Relaxed structures: P63/mmc Ru(10-10) on P63mc MgTe(10-10)

6 cells of Ru(10-10) on 2 of MgTe(10-10), with [1-21-1] along [1-21-3]; the film is strained by +3.1% and −4.9% in the plane and +1.0% along its normal. The learned potential PET-MAD placed the film on the substrate, for up to three pairs of terminations. DFT then relaxed up to 6 Å on each side of the interface, with the rest of the substrate held and the rest of the film rigid, and the same atoms of each slab alone.

The interface (Mg20Ru60Te20), relaxed in r2SCAN+rVV10:
100
Lattice="4.5544 7.4361 0 -4.5544 7.4361 0 0 0 43.2" pbc="T T F"
Te -0.002 4.424 7.306
Te -0.002 11.861 7.306
Mg 0.001 6.939 8.165
Mg 0.001 14.375 8.165
Mg -2.278 3.749 8.729
Mg 2.276 3.749 8.729
Te -2.275 8.317 8.863
Te 2.28 8.317 8.863
Te -2.277 4.636 11.433
Te 2.277 4.636 11.433
Mg -2.279 7.42 11.524
Mg 2.276 7.42 11.524
Te 0 0.947 12.778
Mg 0 3.738 12.778
Te 0 8.383 12.778
Mg 0 11.174 12.778
Mg 0 0.02 15.408
Te 0 4.665 15.408
Mg 0 7.456 15.408
Te 0 12.101 15.408
Mg -2.277 3.738 16.722
Mg 2.277 3.738 16.722
Te -2.277 8.383 16.722
Te 2.277 8.383 16.722
Te -2.277 4.665 19.352
Te 2.277 4.665 19.352
Mg -2.277 7.456 19.352
Mg 2.277 7.456 19.352
Mg 0.01 3.609 20.511
Mg -0.001 11.058 20.592
Te -0.011 0.897 20.713
Te 0.013 8.295 20.659
Te -0.784 12.691 22.96
Te 0.15 4.285 23.422
Te -2.068 7.682 23.548
Te 1.899 9.565 23.454
Mg -0.356 0.613 23.801
Mg -2.785 4.932 24.088
Mg 0.815 6.978 24.075
Mg -1.817 10.444 24.173
Ru -1.08 3.252 25.668
Ru 3.446 5.801 25.784
Ru 1.144 4.611 25.903
Ru -3.352 7.063 25.893
Ru -1.082 8.288 25.938
Ru 1.1 9.609 25.939
Ru 1.174 2.099 26.636
Ru -1.109 5.78 26.644
Ru 3.457 8.255 26.644
Ru 1.203 7.053 26.713
Ru -1.104 10.776 26.722
Ru 1.167 12.012 26.692
Ru 0.032 3.937 28.128
Ru -2.233 7.66 28.142
Ru 2.331 10.123 28.137
Ru 0.035 13.848 28.136
Ru 2.321 5.186 28.152
Ru 0.053 8.897 28.207
Ru 0.028 1.471 28.94
Ru -2.233 5.177 28.945
Ru 0.028 6.421 28.963
Ru 2.313 7.683 28.977
Ru -2.255 10.145 28.961
Ru 0.021 11.413 28.996
Ru -1.1 3.33 30.521
Ru 1.169 4.571 30.517
Ru 3.448 5.814 30.546
Ru -3.387 7.05 30.521
Ru -1.112 8.292 30.54
Ru 1.179 9.528 30.539
Ru 1.175 2.09 31.33
Ru -1.102 5.808 31.33
Ru 1.175 7.047 31.33
Ru 3.453 8.287 31.33
Ru -1.102 10.765 31.33
Ru 1.176 12.005 31.33
Ru 0.037 3.947 32.906
Ru 2.314 5.186 32.906
Ru -2.24 7.665 32.906
Ru 0.037 8.905 32.906
Ru 2.314 10.144 32.906
Ru 0.037 13.862 32.906
Ru 0.038 1.467 33.696
Ru -2.24 5.185 33.696
Ru 0.038 6.424 33.696
Ru 2.315 7.664 33.696
Ru -2.24 10.142 33.696
Ru 0.037 11.382 33.696
Ru -1.098 3.326 35.222
Ru 1.179 4.566 35.222
Ru 3.456 5.805 35.222
Ru -3.375 7.044 35.222
Ru -1.098 8.284 35.222
Ru 1.179 9.523 35.222
Ru 1.175 2.086 35.906
Ru -1.103 5.804 35.906
Ru 1.175 7.043 35.906
Ru 3.452 8.283 35.906
Ru -1.103 10.762 35.906
Ru 1.175 12.001 35.906

The strained slab of P63/mmc Ru(10-10) alone (Ru60), relaxed in r2SCAN+rVV10:
60
Lattice="4.5544 7.4361 0 -4.5544 7.4361 0 0 0 23.04" pbc="T T F"
Ru -1.111 3.332 6.516
Ru 1.166 4.571 6.516
Ru 3.443 5.81 6.516
Ru -3.389 7.05 6.516
Ru -1.111 8.289 6.516
Ru 1.166 9.528 6.516
Ru 1.167 2.091 7.225
Ru -1.11 5.81 7.225
Ru 1.167 7.049 7.225
Ru 3.445 8.288 7.225
Ru -1.11 10.767 7.225
Ru 1.167 12.006 7.225
Ru 0.028 3.951 8.753
Ru 2.305 5.19 8.753
Ru -2.249 7.669 8.753
Ru 0.028 8.908 8.753
Ru 2.305 10.147 8.753
Ru 0.028 13.865 8.753
Ru 0.027 1.472 9.553
Ru -2.25 5.19 9.553
Ru 0.027 6.43 9.553
Ru 2.305 7.669 9.553
Ru -2.25 10.148 9.553
Ru 0.027 11.387 9.553
Ru -1.111 3.331 11.112
Ru 1.167 4.571 11.112
Ru 3.444 5.81 11.112
Ru -3.388 7.049 11.112
Ru -1.111 8.289 11.112
Ru 1.167 9.528 11.112
Ru 1.166 2.092 11.912
Ru -1.111 5.81 11.912
Ru 1.166 7.05 11.912
Ru 3.443 8.289 11.912
Ru -1.111 10.768 11.912
Ru 1.166 12.007 11.912
Ru 0.027 3.95 13.488
Ru 2.305 5.189 13.488
Ru -2.25 7.668 13.488
Ru 0.027 8.907 13.488
Ru 2.305 10.146 13.488
Ru 0.027 13.865 13.488
Ru 0.028 1.469 14.278
Ru -2.249 5.187 14.278
Ru 0.028 6.427 14.278
Ru 2.305 7.666 14.278
Ru -2.249 10.145 14.278
Ru 0.028 11.384 14.278
Ru -1.107 3.329 15.804
Ru 1.17 4.568 15.804
Ru 3.447 5.808 15.804
Ru -3.385 7.047 15.804
Ru -1.107 8.286 15.804
Ru 1.17 9.526 15.804
Ru 1.165 2.089 16.488
Ru -1.112 5.807 16.488
Ru 1.165 7.046 16.488
Ru 3.442 8.286 16.488
Ru -1.112 10.764 16.488
Ru 1.165 12.004 16.488
